Relaxed surfaces of NiCuPd2 (P4/mmm)

Miller indices refer to the conventional cell with roughly a = 3.8 Å, c = 3.6 Å. A slab's termination, or an adsorbate's site, needn't be the most stable one. Unless it was free, the lattice is the bulk crystal's, which may come from another functional.

A (111) slab (5 Cu, 5 Ni and 10 Pd atoms, net moment 5 μB), relaxed in PBEsol:
20
Lattice="5.1911 0 0 2.3926 4.6068 0 0 0 22.8434" pbc="T T F"
Pd 3.98 0.843 7.132
Pd 2.583 3.143 7.132
Cu 1.406 0.854 7.154
Ni 5.203 3.16 7.23
Ni 2.803 1.703 9.264
Pd 5.395 1.697 9.291
Pd 3.993 4.006 9.291
Cu 6.596 4.007 9.277
Ni 0.406 0.247 11.422
Pd 3.001 0.247 11.422
Pd 1.602 2.55 11.422
Cu 4.198 2.55 11.422
Cu 1.8 1.093 13.567
Pd 4.402 1.094 13.552
Pd 3 3.402 13.552
Ni 5.592 3.397 13.58
Ni 3.193 1.94 15.614
Pd 5.813 1.957 15.711
Cu 6.989 4.246 15.69
Pd 4.416 4.257 15.711

A (100) slab (3 Cu, 3 Ni and 6 Pd atoms, net moment 3.1 μB), relaxed in PBEsol with the first 4 atoms held:
12
Lattice="3.5243 0 0 0 3.8115 0 0 0 23.8087" pbc="T T F"
Ni 0 0 10.951
Pd 1.762 1.906 10.951
Pd 1.762 0 12.857
Cu 0 1.906 12.857
Pd 1.762 1.906 7.104
Ni 0 0 7.271
Pd 1.762 0 9.049
Cu 0 1.906 9.029
Ni 0 0 14.784
Pd 1.762 1.906 14.756
Cu 0 1.906 16.59
Pd 1.762 0 16.676

A (212) slab (18 Cu, 18 Ni and 36 Pd atoms, net moment 19.5 μB), relaxed in PBEsol:
72
Lattice="5.1911 0 0 -0.4059 16.1003 0 0 0 25.3063" pbc="T T F"
Pd -0.235 15.206 7.214
Ni 2.427 15.146 7.328
Pd 3.954 4.978 7.826
Pd 1.17 12.992 7.778
Cu 3.794 13.007 7.786
Cu 1.433 4.951 7.873
Pd 0.182 2.765 8.366
Ni -0.005 10.841 8.447
Pd 2.573 10.801 8.366
Ni 2.815 2.81 8.461
Pd 1.605 0.59 8.916
Cu 4.178 0.582 8.923
Pd 3.97 8.6 8.945
Cu 1.399 8.614 8.961
Pd 0.196 6.417 9.555
Ni 2.791 6.414 9.564
Ni 0.009 14.436 9.588
Pd 2.59 14.427 9.642
Pd 1.595 4.171 10.25
Cu 4.204 4.181 10.22
Cu 1.405 12.201 10.216
Pd 3.994 12.208 10.229
Ni 0.405 1.934 10.794
Pd 3.005 1.93 10.829
Pd 0.201 9.981 10.816
Ni 2.8 9.982 10.793
Pd 1.598 7.768 11.418
Cu 4.189 7.773 11.408
Cu 1.397 15.833 11.42
Pd 4.001 15.82 11.424
Ni 0.394 5.568 12.036
Pd 0.212 13.611 12.044
Pd 3 5.559 12.057
Ni 2.805 13.605 12.057
Cu 1.805 3.334 12.653
Pd 4.401 3.334 12.653
Pd 1.602 11.385 12.653
Cu 4.198 11.385 12.653
Pd 0.61 1.109 13.249
Ni 0.399 9.164 13.249
Ni 3.216 1.1 13.27
Pd 2.993 9.158 13.263
Cu 1.808 6.936 13.886
Pd 4.395 6.949 13.883
Pd 1.606 15.001 13.888
Cu 4.206 14.997 13.898
Pd 0.605 4.739 14.477
Ni 3.205 4.734 14.512
Ni 0.404 12.787 14.513
Pd 3.004 12.788 14.49
Pd 2.015 2.497 15.057
Cu 4.597 2.488 15.086
Cu 1.799 10.568 15.09
Pd 4.402 10.561 15.078
Ni 0.819 0.255 15.742
Pd 0.614 8.343 15.665
Ni 3.196 8.333 15.718
Pd 3.414 0.252 15.752
Cu 1.805 14.156 16.346
Pd 2.005 6.079 16.39
Cu 4.623 6.086 16.384
Pd 4.426 14.169 16.361
Ni 0.796 3.859 16.845
Pd 3.428 3.904 16.94
Ni 3.21 11.928 16.86
Pd 0.632 11.968 16.94
Cu 2.177 1.718 17.433
Pd 4.848 1.691 17.481
Pd 2.034 9.777 17.529
Cu 4.601 9.762 17.52
Ni 0.777 7.623 17.978
Pd 3.44 7.563 18.092

A (211) slab (14 Cu, 14 Ni and 28 Pd atoms, net moment 15.2 μB), relaxed in PBEsol:
56
Lattice="5.1911 0 0 0.8117 12.8546 0 0 0 25.0214" pbc="T T F"
Pd 0.154 2.166 7.265
Ni 2.745 1.948 7.362
Pd 4.817 12.752 7.925
Cu 1.738 6.199 8.034
Pd 4.329 6.342 7.979
Cu 2.213 12.776 7.956
Pd 3.007 4.096 8.594
Pd 3.421 10.615 8.627
Ni 0.4 4.196 8.75
Ni 0.869 10.625 8.734
Pd 2.067 8.405 9.299
Cu 4.693 8.475 9.34
Pd 1.558 2.021 9.527
Cu 4.166 1.973 9.515
Ni 3.163 6.217 10.193
Pd 0.562 6.298 10.246
Pd 1.016 12.679 10.245
Ni 3.61 12.666 10.207
Cu 2.242 10.482 10.931
Pd 4.825 10.498 10.947
Cu 1.78 4.103 10.994
Pd 4.366 4.081 11.015
Pd 3.449 8.309 11.677
Ni 0.871 8.36 11.692
Ni 0.381 1.916 11.801
Pd 2.976 1.907 11.787
Pd 2.008 6.162 12.511
Cu 4.604 6.162 12.511
Pd 2.414 12.59 12.511
Cu 5.009 12.59 12.511
Pd 1.04 10.418 13.235
Ni 3.635 10.408 13.22
Pd 0.567 4.016 13.344
Ni 3.145 3.964 13.33
Cu 2.236 8.221 14.028
Pd 4.842 8.244 14.007
Cu 1.774 1.842 14.091
Pd 4.382 1.827 14.075
Pd 3.454 6.026 14.775
Ni 0.853 6.107 14.828
Ni 1.218 12.513 14.814
Pd 3.812 12.5 14.776
Pd 2.458 10.303 15.494
Cu 5.041 10.352 15.507
Cu 4.514 3.85 15.681
Pd 1.949 3.919 15.722
Ni 3.147 1.7 16.287
Ni 3.616 8.128 16.271
Pd 0.595 1.709 16.394
Pd 1.009 8.229 16.428
Pd 4.878 5.983 17.042
Cu 2.278 6.125 16.988
Cu 2.615 12.403 17.066
Pd 5.201 12.427 17.097
Ni 1.272 10.377 17.66
Pd 3.862 10.159 17.757
